Relaxed point defects in Ta2W2O11 (R-3m)

Each is one defect in a periodic cell, named by the atoms that it adds and removes. Nearby atoms may have rearranged, and its site needn't be the most stable one. Unless it was free, the lattice is the bulk crystal's, which may come from another functional.

One O vacancy (O43Ta8W8), loosely relaxed in r2SCAN+rVV10:
59
Lattice="-5.644 -3.2586 8.3271 0 6.5172 8.3271 -5.644 3.2586 -8.3271" pbc="T T T"
Ta -5.557 3.197 -5.257
O -5.645 1.629 -4.164
O -7.079 1.047 -1.923
O -2.848 3.354 -1.874
O -4.184 5.678 -1.948
O -4.329 0.848 -1.8
O -1.395 0.824 -1.832
W -8.538 1.917 -1.32
W -5.623 6.552 -1.341
W -2.85 1.684 -1.217
O -5.526 3.412 -0.374
O -8.471 1.946 0.404
O -5.768 6.364 0.374
O -2.849 1.691 0.514
W -5.667 3.226 1.342
O -11.137 1.452 1.743
O -5.789 1.471 1.727
O -7.106 4.099 1.95
O -4.209 8.729 1.923
O -2.674 6.162 1.966
O -4.234 3.878 2.232
O -1.459 3.769 2.287
Ta -5.638 -0.031 3.093
Ta -8.499 4.906 3.21
Ta -2.885 4.768 3.45
O -4.208 0.959 3.909
O -1.383 0.87 3.962
O -9.838 0.78 4.099
O -7.041 0.785 4.102
O -5.646 -1.629 4.163
O -8.468 3.259 4.164
O -7.096 5.737 4.228
O -4.262 5.647 4.365
O -1.44 5.56 4.419
Ta -2.761 1.748 4.878
Ta -8.436 1.612 5.118
Ta -5.733 6.579 5.256
O -4.187 2.747 6.044
O -1.411 2.641 6.095
O -2.969 0.355 6.361
O -7.057 2.403 6.37
O -4.322 -2.298 6.488
O -11.144 5.048 6.602
O -5.796 5.065 6.583
W -5.617 3.307 6.964
O -2.798 4.827 7.814
O -8.463 4.573 7.923
O -5.863 0.123 7.975
O -5.43 3.137 8.681
W -2.795 4.834 9.545
W -8.395 4.599 9.648
W -5.674 -0.048 9.691
O -1.316 5.668 10.127
O -2.799 3.164 10.201
O -6.967 5.558 10.164
O -4.25 5.695 10.16
O -4.234 0.857 10.284
O -4.251 2.474 12.552
Ta -5.652 3.291 13.561

One O vacancy (O120Ta22W22, charge +1, atomic moments summing to 0.7 μB), relaxed in r2SCAN+rVV10:
164
Lattice="-11.2881 -3.2586 8.3271 -2.822 -11.405 -8.3271 11.2881 -9.7757 0" pbc="T T T"
O 5.745 -19.409 -7.851
W 2.856 -17.863 -7.026
W -0.015 -13.002 -7.031
O -1.478 -12.111 -6.475
O 4.362 -17.062 -6.398
O 1.4 -17.018 -6.407
O -0.041 -14.674 -6.374
O -4.186 -12.173 -6.448
O 1.451 -12.184 -6.399
O -2.984 -9.746 -6.315
Ta 2.811 -21.168 -5.168
Ta -0.017 -16.276 -5.115
Ta -2.825 -11.45 -5.116
Ta 2.816 -11.393 -5.101
Ta 5.508 -16.213 -4.987
O 5.806 -17.966 -4.31
O 7.146 -15.558 -4.273
O 1.396 -20.365 -4.167
O 4.224 -20.332 -4.194
O 0.016 -17.922 -4.166
O -2.785 -13.085 -4.168
O -1.419 -10.595 -4.151
O -0.005 -8.149 -4.176
O -4.231 -15.508 -4.136
O 1.42 -15.461 -4.116
O 2.835 -13.045 -4.108
O -4.242 -10.69 -4.092
O 1.4 -10.623 -4.086
O 4.228 -10.571 -4.13
O -1.355 -5.656 -4.103
O -1.399 -15.507 -4.049
O 4.241 -15.506 -3.9
Ta -0.016 -19.556 -3.177
Ta 8.462 -14.655 -3.182
Ta -5.643 -9.768 -3.2
Ta -0.027 -9.75 -3.153
Ta -2.861 -14.692 -3.116
Ta 2.695 -14.591 -3.017
O 4.256 -18.627 -2.023
O 6.999 -13.91 -1.976
O -0.023 -21.12 -1.877
O -4.292 -18.761 -1.921
O 1.343 -18.767 -1.873
O -1.391 -18.737 -1.897
O -8.467 -16.226 -1.881
O -9.853 -13.874 -1.888
O -7.145 -13.849 -1.862
O -4.249 -13.82 -1.908
O -5.733 -11.276 -1.851
O 5.626 -11.34 -1.854
O -4.324 -8.958 -1.881
O 1.329 -8.962 -1.859
O 4.257 -8.967 -1.854
O -1.399 -8.944 -1.887
O -2.864 -6.428 -1.865
O 2.808 -6.434 -1.86
O -2.878 -16.208 -1.763
O -1.558 -13.834 -1.786
O 1.35 -13.81 -1.821
O -0.094 -11.286 -1.796
O -1.533 -4.063 -1.848
O 2.703 -16.173 -1.736
O 4.087 -13.829 -1.744
W -0.022 -22.806 -1.261
W 2.794 -17.906 -1.267
W -5.698 -12.977 -1.261
W -2.864 -8.117 -1.26
W -0.042 -3.239 -1.266
W -2.858 -17.935 -1.248
W -0.118 -12.965 -1.183
W 5.616 -13.027 -1.246
W 2.795 -8.121 -1.247
O -0.05 -16.289 -0.451
O -8.477 -11.441 -0.451
O -2.861 -11.402 -0.464
O 2.802 -11.38 -0.472
O 8.478 -11.387 -0.467
O -5.654 -6.513 -0.469
O -0.005 -6.459 -0.458
O -2.805 -21.208 -0.434
O -11.263 -16.289 -0.433
O -5.679 -16.344 -0.417
O 5.678 -6.448 -0.427
O -2.906 -18.089 0.482
O 2.861 -18.035 0.458
O -8.428 -17.919 0.477
O -11.3 -13.034 0.469
O -5.683 -13.001 0.468
O -0.092 -12.977 0.545
O 5.73 -13.029 0.481
O -2.863 -8.126 0.471
O 2.795 -8.116 0.483
O -0.012 -3.222 0.464
W -2.877 -21.168 1.285
W -5.668 -16.349 1.31
W -0.033 -16.287 1.278
W -8.518 -11.416 1.278
W -2.862 -11.398 1.268
W 2.81 -11.377 1.257
W 8.463 -11.385 1.263
W -5.661 -6.509 1.261
W 0.002 -6.483 1.272
O -10.017 -10.592 1.84
O -5.613 -18.058 1.932
O -0.021 -17.981 1.88
O -7.113 -15.499 1.941
O -4.225 -15.47 1.897
O -1.504 -15.456 1.878
O 1.433 -15.437 1.876
O -8.494 -13.096 1.921
O -2.876 -13.087 1.882
O 2.813 -13.066 1.868
O -7.073 -10.564 1.919
O -4.329 -10.556 1.865
O -1.399 -10.55 1.875
O 1.341 -10.54 1.86
O 4.28 -10.532 1.854
O 7.007 -10.516 1.855
O -5.68 -8.194 1.88
O -0.013 -8.18 1.86
O 5.637 -8.15 1.88
O -7.132 -5.664 1.852
O -4.205 -5.657 1.881
O -1.465 -5.651 1.879
O 1.46 -5.636 1.908
O -2.822 -3.292 1.896
O -1.538 -20.253 2.002
Ta -2.849 -14.644 3.185
Ta 2.812 -14.649 3.159
Ta -11.274 -9.751 3.194
Ta -5.682 -9.771 3.171
Ta -0.021 -9.759 3.151
Ta -2.843 -4.868 3.165
O -1.419 -13.849 4.149
O -4.257 -8.948 4.138
O -1.43 -8.937 4.132
O -2.855 -6.506 4.14
O -7.059 -4.062 4.147
O -2.852 -16.287 4.16
O -4.237 -13.824 4.204
O 1.401 -13.826 4.152
O -5.64 -11.387 4.195
O -0.019 -11.387 4.153
O 5.645 -11.387 4.151
O -9.849 -8.969 4.154
O -7.06 -8.94 4.189
O 1.393 -8.95 4.153
O -8.473 -6.498 4.163
O -4.233 -4.048 4.175
Ta -0.01 -13.016 5.141
Ta -2.85 -8.134 5.115
Ta -5.648 -13.006 5.2
Ta -8.466 -8.114 5.178
Ta -5.661 -3.243 5.156
O -0.019 -14.593 6.438
O -1.397 -12.237 6.426
O -2.836 -9.722 6.395
O -4.193 -7.353 6.437
O -9.877 -7.348 6.428
O -4.32 -12.237 6.545
O 1.336 -12.242 6.453
O -7.119 -7.336 6.475
W -2.829 -11.377 7.073
W -5.64 -6.504 7.071

W in place of one Ta atom (O121Ta21W23, charge +1), relaxed in r2SCAN+rVV10:
165
Lattice="-11.2881 -3.2586 8.3271 -2.822 -11.405 -8.3271 11.2881 -9.7757 0" pbc="T T T"
W 2.827 -17.915 -7.051
W -0.045 -13.006 -7.019
O 1.364 -17.068 -6.435
O 4.294 -17.079 -6.447
O 7.015 -17.101 -6.437
O -0.013 -14.697 -6.427
O -4.14 -12.167 -6.352
O -1.502 -12.166 -6.352
O 1.437 -12.185 -6.435
O -2.823 -9.879 -6.348
Ta 2.819 -21.188 -5.155
Ta 2.829 -11.405 -5.153
Ta 0.007 -16.295 -5.149
Ta 5.652 -16.285 -5.15
W -2.822 -11.407 -5.05
O 4.264 -20.377 -4.175
O 5.669 -17.942 -4.173
O 1.411 -15.478 -4.152
O 7.057 -15.477 -4.153
O -4.23 -15.447 -4.172
O -1.417 -15.449 -4.169
O -8.471 -13.032 -4.155
O 2.827 -13.037 -4.161
O 1.383 -10.602 -4.172
O -0.022 -8.167 -4.176
O -1.409 -5.702 -4.156
O 1.43 -20.353 -4.148
O -0.016 -17.911 -4.136
O 4.235 -15.498 -4.146
O -2.821 -12.98 -4.134
O -4.185 -10.62 -4.136
O -1.459 -10.618 -4.137
O 4.214 -10.581 -4.141
Ta -0.005 -19.562 -3.166
Ta 2.824 -14.658 -3.164
Ta 8.471 -14.653 -3.161
Ta -2.825 -14.718 -3.135
Ta -5.688 -9.751 -3.137
Ta 0.045 -9.748 -3.137
O 0.002 -21.129 -1.873
O -1.367 -18.788 -1.855
O 1.349 -18.761 -1.857
O 4.277 -18.765 -1.875
O -8.467 -16.24 -1.873
O -2.823 -16.245 -1.877
O 2.809 -16.238 -1.862
O -9.828 -13.882 -1.864
O -7.107 -13.878 -1.87
O -4.179 -13.871 -1.879
O -1.471 -13.87 -1.877
O 1.457 -13.878 -1.87
O 4.18 -13.882 -1.867
O 7.11 -13.873 -1.866
O -5.633 -11.35 -1.885
O -0.013 -11.349 -1.885
O 5.649 -11.349 -1.871
O -4.277 -9 -1.882
O -1.364 -8.998 -1.88
O 1.366 -8.988 -1.875
O 4.294 -8.98 -1.856
O -2.818 -6.462 -1.872
O 2.837 -6.46 -1.865
O -1.457 -4.1 -1.866
O -4.278 -18.786 -1.85
W -11.293 -13.042 -1.257
W -5.646 -13.035 -1.262
W -0.006 -13.033 -1.262
W 5.644 -13.035 -1.255
W -2.821 -8.147 -1.262
W 0.005 -3.252 -1.257
W -2.822 -17.943 -1.245
W 2.805 -17.918 -1.249
W 2.837 -8.138 -1.248
O -5.64 -16.296 -0.462
O -0.014 -16.299 -0.467
O -8.468 -11.398 -0.461
O -2.827 -11.401 -0.463
O 2.82 -11.394 -0.466
O -5.644 -6.527 -0.464
O 0.007 -6.512 -0.46
O 5.65 -6.516 -0.454
O -2.822 -21.256 -0.424
O -11.351 -16.256 -0.422
O 8.532 -11.366 -0.424
O -8.455 -17.927 0.474
O -2.823 -17.942 0.482
O 2.798 -17.916 0.479
O -11.313 -13.051 0.474
O -5.649 -13.036 0.468
O -0.006 -13.033 0.468
O 5.642 -13.033 0.474
O 8.495 -8.163 0.475
O -2.824 -8.145 0.468
O 2.843 -8.134 0.48
O 0.006 -3.23 0.475
W -2.822 -21.235 1.307
W -5.651 -16.295 1.268
W -0.008 -16.295 1.263
W -8.471 -11.404 1.27
W -2.826 -11.4 1.266
W 2.827 -11.399 1.264
W -5.641 -6.513 1.266
W 0.001 -6.506 1.271
W -2.775 -1.602 1.306
O -1.373 -20.36 1.891
O -5.636 -17.984 1.886
O -0.014 -17.984 1.883
O -7.117 -15.453 1.881
O -1.47 -15.452 1.869
O 1.453 -15.451 1.872
O -4.193 -15.45 1.877
O -8.473 -13.091 1.885
O -2.828 -13.087 1.881
O 2.819 -13.086 1.875
O -9.936 -10.562 1.877
O -7.014 -10.557 1.887
O -4.288 -10.557 1.88
O -1.362 -10.555 1.876
O 1.369 -10.553 1.876
O 4.296 -10.557 1.877
O 7.031 -10.554 1.889
O -5.649 -8.194 1.89
O 0.003 -8.192 1.886
O 5.65 -8.195 1.892
O -7.108 -5.674 1.867
O -4.18 -5.662 1.882
O -1.461 -5.662 1.882
O 1.466 -5.665 1.882
O -2.81 -3.292 1.898
Ta -2.825 -14.66 3.169
Ta 2.82 -14.664 3.162
Ta -11.289 -9.767 3.175
Ta -5.647 -9.776 3.177
Ta -0.004 -9.774 3.168
Ta -2.832 -4.892 3.177
O -2.822 -16.293 4.162
O -4.241 -13.852 4.162
O -1.414 -13.849 4.157
O 1.41 -13.85 4.151
O -5.643 -11.403 4.175
O 0.001 -11.403 4.157
O -9.879 -8.98 4.182
O -7.055 -8.96 4.174
O -4.231 -8.957 4.167
O -1.405 -8.956 4.173
O 1.419 -8.963 4.162
O -8.473 -6.521 4.156
O -2.803 -6.505 4.189
O -7.057 -4.075 4.161
O -4.235 -4.074 4.171
Ta 0.002 -13.035 5.145
Ta -5.636 -13.033 5.165
Ta -2.824 -8.155 5.164
Ta -8.464 -8.137 5.162
Ta -5.653 -3.264 5.163
O 0.006 -14.611 6.432
O -1.357 -12.252 6.441
O 1.365 -12.251 6.435
O -4.277 -12.254 6.459
O -2.815 -9.727 6.454
O -9.822 -7.36 6.461
O -7.106 -7.358 6.457
O -4.177 -7.365 6.46
W -2.811 -11.414 7.071
W -5.639 -6.521 7.071

W in place of one Ta atom (O121Ta21W23, atomic moments summing to 0.9 μB), loosely relaxed in r2SCAN+rVV10:
165
Lattice="-11.2881 -3.2586 8.3271 -2.822 -11.405 -8.3271 11.2881 -9.7757 0" pbc="T T T"
W 2.822 -17.914 -7.055
W -0.019 -13.016 -7.044
O 4.286 -17.069 -6.451
O 1.362 -17.072 -6.442
O 7.011 -17.087 -6.441
O -0.009 -14.704 -6.431
O -4.137 -12.162 -6.37
O -1.481 -12.201 -6.389
O 1.453 -12.179 -6.439
O -2.845 -9.837 -6.384
Ta 2.829 -21.174 -5.146
Ta -0.006 -16.278 -5.143
Ta 5.654 -16.307 -5.147
W -2.788 -11.383 -5.12
Ta 2.825 -11.412 -5.149
O 1.425 -20.362 -4.151
O 4.259 -20.376 -4.167
O -0.001 -17.919 -4.15
O 5.658 -17.926 -4.164
O -4.232 -15.452 -4.163
O -1.412 -15.467 -4.165
O 1.414 -15.474 -4.152
O 4.238 -15.48 -4.154
O 7.06 -15.472 -4.155
O -8.465 -13.033 -4.158
O 1.384 -10.6 -4.17
O -0.021 -8.164 -4.171
O -1.406 -5.7 -4.156
O -2.812 -13 -4.135
O 2.826 -13.03 -4.15
O -4.198 -10.599 -4.132
O -1.454 -10.61 -4.139
O 4.219 -10.578 -4.144
Ta 0.007 -19.542 -3.161
Ta 2.832 -14.672 -3.164
Ta 8.468 -14.658 -3.165
Ta -2.826 -14.635 -3.164
Ta -5.623 -9.792 -3.163
Ta 0.033 -9.758 -3.14
O 0.003 -21.124 -1.867
O -4.276 -18.761 -1.865
O -1.357 -18.762 -1.867
O 1.372 -18.771 -1.866
O 4.298 -18.767 -1.878
O -8.47 -16.241 -1.874
O -2.813 -16.229 -1.886
O 2.835 -16.243 -1.872
O -9.829 -13.878 -1.864
O -7.115 -13.885 -1.859
O -4.186 -13.866 -1.857
O -1.456 -13.879 -1.86
O 1.468 -13.882 -1.86
O 4.189 -13.877 -1.866
O 7.117 -13.868 -1.862
O -5.63 -11.362 -1.865
O -0.003 -11.352 -1.882
O 5.655 -11.344 -1.87
O -4.275 -8.987 -1.861
O -1.36 -8.994 -1.873
O 1.368 -8.989 -1.875
O 4.295 -8.982 -1.859
O -2.814 -6.457 -1.869
O 2.836 -6.462 -1.865
O -1.453 -4.096 -1.87
W -2.815 -17.909 -1.26
W 2.838 -17.929 -1.257
W -11.293 -13.035 -1.255
W 0.008 -13.037 -1.254
W 5.649 -13.031 -1.254
W -2.816 -8.142 -1.253
W 2.836 -8.142 -1.251
W 0.007 -3.252 -1.257
W -5.653 -13.041 -1.239
O -2.836 -21.237 -0.452
O -5.65 -16.293 -0.461
O 0.005 -16.296 -0.465
O -8.46 -11.405 -0.457
O -2.814 -11.394 -0.461
O 2.827 -11.394 -0.465
O -5.631 -6.515 -0.462
O 0.006 -6.513 -0.463
O 5.641 -6.512 -0.46
O -11.343 -16.278 -0.449
O 8.529 -11.365 -0.429
O -8.464 -17.919 0.474
O -2.811 -17.905 0.471
O 2.841 -17.929 0.474
O -11.308 -13.044 0.477
O -5.642 -13.032 0.494
O 0.008 -13.034 0.478
O 5.646 -13.03 0.477
O 8.48 -8.158 0.475
O -2.816 -8.139 0.479
O 2.839 -8.14 0.478
O -0.002 -3.241 0.476
W -2.818 -21.202 1.28
W -5.646 -16.292 1.27
W 0.003 -16.293 1.266
W -8.458 -11.4 1.275
W -2.816 -11.397 1.269
W 2.834 -11.397 1.267
W -5.633 -6.507 1.269
W 0.002 -6.507 1.268
W -2.775 -1.597 1.301
O -1.358 -20.345 1.885
O -5.641 -17.974 1.886
O 0.004 -17.98 1.887
O -7.11 -15.449 1.888
O -4.183 -15.446 1.875
O -1.459 -15.449 1.873
O 1.464 -15.449 1.874
O -8.464 -13.085 1.893
O -2.818 -13.085 1.881
O 2.826 -13.084 1.882
O -9.923 -10.561 1.884
O -6.998 -10.554 1.886
O -4.278 -10.552 1.883
O -1.354 -10.554 1.879
O 1.375 -10.552 1.879
O 4.301 -10.559 1.876
O 7.032 -10.552 1.887
O -5.635 -8.19 1.894
O 0.006 -8.193 1.887
O 5.648 -8.194 1.892
O -7.1 -5.668 1.876
O -4.175 -5.654 1.879
O -1.459 -5.662 1.882
O 1.467 -5.669 1.876
O -2.807 -3.287 1.896
Ta -2.82 -14.663 3.167
Ta 2.827 -14.659 3.171
Ta -11.29 -9.774 3.174
Ta -5.635 -9.769 3.181
Ta 0.009 -9.767 3.176
Ta -2.817 -4.879 3.183
O -2.817 -16.289 4.165
O -4.237 -13.85 4.16
O -1.412 -13.847 4.16
O 1.411 -13.849 4.157
O -5.637 -11.401 4.172
O 0.003 -11.402 4.16
O -9.874 -8.981 4.181
O -7.049 -8.958 4.175
O -4.224 -8.956 4.174
O -1.401 -8.954 4.173
O 1.422 -8.963 4.171
O -8.47 -6.52 4.16
O -2.812 -6.507 4.176
O -7.057 -4.074 4.173
O -4.233 -4.07 4.172
Ta 0.002 -13.032 5.15
Ta -5.636 -13.033 5.159
Ta -8.464 -8.141 5.16
Ta -2.812 -8.141 5.167
Ta -5.643 -3.253 5.166
O 0.007 -14.607 6.44
O -1.358 -12.249 6.446
O 1.362 -12.247 6.442
O -4.275 -12.246 6.455
O -2.815 -9.718 6.459
O -9.821 -7.363 6.462
O -7.106 -7.36 6.46
O -4.177 -7.359 6.459
W -2.813 -11.406 7.07
W -5.641 -6.52 7.071

One interstitial Ta atom (O44Ta9W8, charge +3), loosely relaxed in r2SCAN+rVV10:
61
Lattice="-5.644 -3.2586 8.3271 0 6.5172 8.3271 -5.644 3.2586 -8.3271" pbc="T T T"
Ta -5.831 3.206 -5.112
O -5.899 1.651 -4.103
O -4.303 0.819 -1.932
O -9.873 0.934 -1.932
O -1.377 0.873 -1.919
O -8.277 3.28 -1.876
O -2.82 3.386 -1.896
O -4.224 5.681 -1.942
W -8.403 1.635 -1.26
W -2.844 1.67 -1.291
W -5.631 6.637 -1.243
O -5.672 3.136 -0.438
O -2.806 1.566 0.431
O -5.724 6.509 0.467
O -8.427 1.646 0.586
W -5.618 3.328 1.281
O -6.908 -0.495 1.684
O -10.735 1.427 1.84
O -4.103 4.15 1.767
O -7.118 4.156 1.871
O -4.156 -0.663 1.998
O -5.56 1.709 2.049
Ta -8.606 0.501 2.168
O -1.4 3.745 2.199
O -4.034 8.678 2.168
Ta -2.831 4.897 3.142
Ta -5.539 0.034 3.213
Ta -8.471 4.931 3.17
O -7.343 0.768 3.793
O -9.799 0.687 4.004
O -8.607 3.209 4.04
O -1.493 0.932 4.1
O -4.268 5.773 4.094
O -7.084 5.641 4.225
O -1.416 5.624 4.231
O -3.118 3.285 4.294
O -4.376 0.825 4.447
Ta -5.619 6.497 5.127
Ta -8.556 1.68 5.196
Ta -2.886 1.757 5.28
O -6.946 2.386 6.114
O -5.55 4.822 6.312
O -1.433 2.557 6.406
O -7.042 7.167 6.537
O -0.036 5.092 6.569
O -4.156 2.345 6.824
W -5.697 3.25 7.068
O -8.806 4.757 7.727
O -2.987 4.863 7.891
O -5.801 0.058 7.979
O -6.372 3.626 8.69
W -8.155 4.668 9.315
W -2.763 4.972 9.591
W -5.581 -0.09 9.682
O -1.197 5.826 10.006
O -4.227 0.989 10.113
O -8.396 3.104 10.279
O -2.793 3.328 10.277
O -5.77 4.894 12.412
O -4.251 2.473 12.502
Ta -5.691 3.265 13.458

One interstitial Ta atom (O44Ta9W8, charge +1), loosely relaxed in r2SCAN+rVV10:
61
Lattice="-5.644 -3.2586 8.3271 0 6.5172 8.3271 -5.644 3.2586 -8.3271" pbc="T T T"
Ta -5.566 3.138 -5.327
O -5.525 1.699 -4.117
O -8.302 3.306 -2.006
O -3.207 3.351 -1.944
O -9.739 0.945 -1.837
W -2.905 1.678 -1.33
W -5.55 6.691 -1.284
O -5.605 8.58 -1.292
W -7.945 1.75 -1.046
O -6.294 2.758 -0.232
Ta -9.741 0.037 -0.009
O -5.623 6.106 0.331
O -2.969 1.688 0.391
O -8.855 1.751 0.634
W -5.697 3.35 1.381
O -6.821 -0.56 1.747
O -4.082 4.106 1.662
O -6.929 8.711 1.824
O -4.196 -0.569 1.932
O -7.005 4.336 2.036
O -1.308 3.757 2.113
O -9.824 3.938 2.099
O -5.688 1.874 2.345
Ta -2.723 4.883 3.158
Ta -5.604 0.028 3.29
Ta -8.536 4.925 3.311
O -1.379 0.838 3.938
O -9.916 1.014 3.856
O -4.271 5.681 3.987
O -8.203 3.246 4.145
O -7.178 5.972 4.136
O -7.174 0.524 4.228
O -2.968 3.247 4.162
O -4.266 0.804 4.329
O -1.385 5.633 4.378
O -9.92 5.475 4.486
Ta -8.537 1.598 5.025
Ta -5.588 6.478 5.039
Ta -2.7 1.602 5.116
O -5.683 4.646 6
O -9.824 2.613 6.227
O -1.314 2.711 6.223
O -7.024 2.205 6.298
O -4.185 7.103 6.382
O -6.929 -2.19 6.473
O -4.099 2.403 6.637
O -6.801 7.086 6.603
W -5.692 3.162 6.955
O -8.838 4.815 7.717
O -2.989 4.814 7.933
O -5.622 0.432 7.99
O -6.294 3.77 8.574
W -7.935 4.757 9.365
O -5.602 -2.065 9.588
W -5.528 -0.169 9.598
W -2.915 4.85 9.654
O -9.726 5.561 10.153
O -3.188 3.181 10.29
O -8.274 3.213 10.355
O -5.532 4.786 12.414
Ta -5.611 3.346 13.608

One interstitial Ta atom (O44Ta9W8, charge +2, atomic moments summing to 0.8 μB), loosely relaxed in r2SCAN+rVV10:
61
Lattice="-5.644 -3.2586 8.3271 0 6.5172 8.3271 -5.644 3.2586 -8.3271" pbc="T T T"
Ta -5.773 3.163 -5.14
O -4.384 3.962 -3.968
O -4.253 0.895 -2.034
O -6.98 5.616 -2.019
O -9.855 0.806 -1.841
O -7.013 0.789 -1.792
O -1.331 0.767 -1.809
O -8.447 3.271 -1.792
O -5.649 8.224 -1.793
W -2.795 1.647 -1.288
W -5.6 6.513 -1.284
W -8.436 1.622 -1.155
O -5.664 3.222 -0.452
O -2.907 1.592 0.435
O -5.678 6.426 0.44
O -8.421 1.633 0.69
W -5.583 3.275 1.279
O -4.097 4.12 1.818
O -5.587 1.6 1.942
O -7.03 4.125 1.937
O -9.61 -0.658 2.016
O -4.09 -0.717 2.005
O -10.987 1.743 2.016
O -1.452 4.064 1.995
O -2.831 6.444 1.987
O -8.294 6.578 2.033
Ta -8.995 1.288 2.609
Ta -5.572 -0.048 3.148
Ta -8.457 4.941 3.149
Ta -2.852 4.848 3.237
O -7.358 0.653 3.701
O -8.731 3.035 3.683
O -1.587 0.709 4.062
O -5.813 8.01 4.053
O -2.922 3.199 4.195
O -9.91 5.633 4.18
O -4.322 5.61 4.186
O -1.45 5.663 4.259
O -4.418 0.822 4.37
O -7.128 5.498 4.377
Ta -8.471 1.609 5.219
Ta -2.86 1.61 5.204
Ta -5.665 6.46 5.196
O -6.872 2.533 5.925
O -8.298 0.1 6.437
O -9.694 2.537 6.416
O -4.071 2.414 6.626
O -5.56 5.013 6.62
W -5.608 3.261 7.001
O -8.532 4.763 7.847
O -5.769 -0.016 7.852
O -2.942 4.781 7.896
O -6.028 3.039 8.669
W -5.622 0.16 9.564
W -8.296 4.786 9.558
W -2.69 4.947 9.588
O -1.133 5.848 9.898
O -4.141 1.088 9.966
O -6.765 5.624 9.969
O -5.683 4.858 12.496
Ta -5.658 3.231 13.505

One W vacancy (O44Ta8W7, charge -4), loosely relaxed in r2SCAN+rVV10:
59
Lattice="-5.644 -3.2586 8.3271 0 6.5172 8.3271 -5.644 3.2586 -8.3271" pbc="T T T"
O -5.643 4.812 -6.335
Ta -5.63 3.255 -5.061
O -5.627 1.638 -4.057
O -7.028 4.056 -4.057
O -4.217 4.061 -4.074
O -6.986 0.799 -1.798
O -4.253 0.789 -1.767
O -8.534 3.306 -1.849
O -2.793 3.28 -1.806
O -4.178 5.642 -1.8
O -7.106 5.701 -1.82
W -2.694 1.557 -1.295
W -5.634 6.571 -1.262
W -8.508 1.608 -1.237
O -2.443 1.443 0.419
O -6.849 3.843 0.37
O -5.641 6.881 0.45
O -8.797 1.441 0.469
O -7.238 4.116 1.645
O -5.66 1.469 1.772
O -4.233 4.13 1.946
O -6.974 8.994 1.984
Ta -5.628 0.223 2.982
Ta -8.282 4.782 2.997
Ta -3.016 4.768 3.012
O -9.725 5.648 4.025
O -6.928 5.655 4.144
O -7.039 0.785 4.242
O -4.205 0.874 4.173
O -8.384 3.202 4.172
O -2.78 3.249 4.232
O -4.155 5.754 4.29
Ta -8.414 1.63 5.189
Ta -2.836 1.643 5.189
Ta -5.616 6.486 5.201
O -11.234 4.884 6.244
O -9.845 7.29 6.279
O -4.191 2.427 6.528
O -7.103 2.409 6.556
O -5.651 4.948 6.555
W -5.642 3.26 7.15
O -5.624 -0.072 7.834
O -8.471 4.903 7.842
O -2.735 4.93 7.819
O -5.619 3.246 8.879
W -5.662 -0.063 9.577
W -8.518 4.895 9.586
W -2.745 4.908 9.564
O -7.132 0.786 10.106
O -2.781 3.226 10.149
O -4.206 5.733 10.134
O -4.244 0.815 10.201
O -8.498 3.213 10.152
O -7.058 5.68 10.217
O -9.945 5.736 10.298
O -6.943 2.416 12.233
O -5.514 4.856 12.268
Ta -5.573 3.238 13.126
O -6.98 4.027 14.521

One W vacancy (O44Ta8W7, charge -2, atomic moments summing to 1.7 μB), loosely relaxed in r2SCAN+rVV10:
59
Lattice="-5.644 -3.2586 8.3271 0 6.5172 8.3271 -5.644 3.2586 -8.3271" pbc="T T T"
Ta -5.597 3.234 -5.114
O -5.603 1.616 -4.11
O -6.997 4.047 -4.128
O -1.455 0.844 -1.974
O -7.064 5.676 -1.863
O -4.352 0.812 -1.765
O -8.401 3.305 -1.831
O -2.906 3.362 -1.761
W -8.524 1.588 -1.305
W -5.63 6.606 -1.295
W -2.855 1.647 -1.207
O -8.659 1.516 0.427
O -5.643 6.715 0.44
O -2.661 1.535 0.501
O -6.743 3.946 0.571
O -5.62 1.561 1.827
O -6.849 3.911 1.783
O -9.671 4.038 1.834
O -4.148 4.123 1.759
O -8.339 6.346 1.834
O -11.254 1.555 1.921
O -6.979 8.957 1.935
Ta -5.613 0.225 2.947
Ta -3.012 4.746 2.926
Ta -8.535 4.921 3.257
O -8.385 3.238 4.138
O -2.816 3.202 4.129
O -7.016 5.665 4.138
O -9.837 0.796 4.203
O -7.037 0.805 4.207
O -4.175 0.764 4.175
O -9.883 5.678 4.164
O -4.24 5.685 4.177
Ta -2.81 1.622 5.12
Ta -8.404 1.613 5.173
Ta -5.601 6.473 5.166
O -4.319 -2.418 6.309
O -9.808 2.489 6.419
O -0.033 4.992 6.377
O -7.052 7.244 6.429
O -7.077 2.394 6.515
O -4.158 2.392 6.465
O -5.623 4.923 6.495
W -5.6 3.232 7.097
O -8.488 4.889 7.809
O -5.604 -0.044 7.857
O -2.759 4.878 7.862
O -5.541 3.211 8.828
W -8.466 4.896 9.549
W -5.548 -0.037 9.59
W -2.746 4.816 9.595
O -8.409 3.218 10.143
O -6.996 5.733 10.106
O -6.971 0.83 10.197
O -4.2 5.633 10.2
O -9.912 5.725 10.243
O -5.704 4.861 12.322
O -7.077 2.427 12.38
Ta -5.83 3.352 13.308
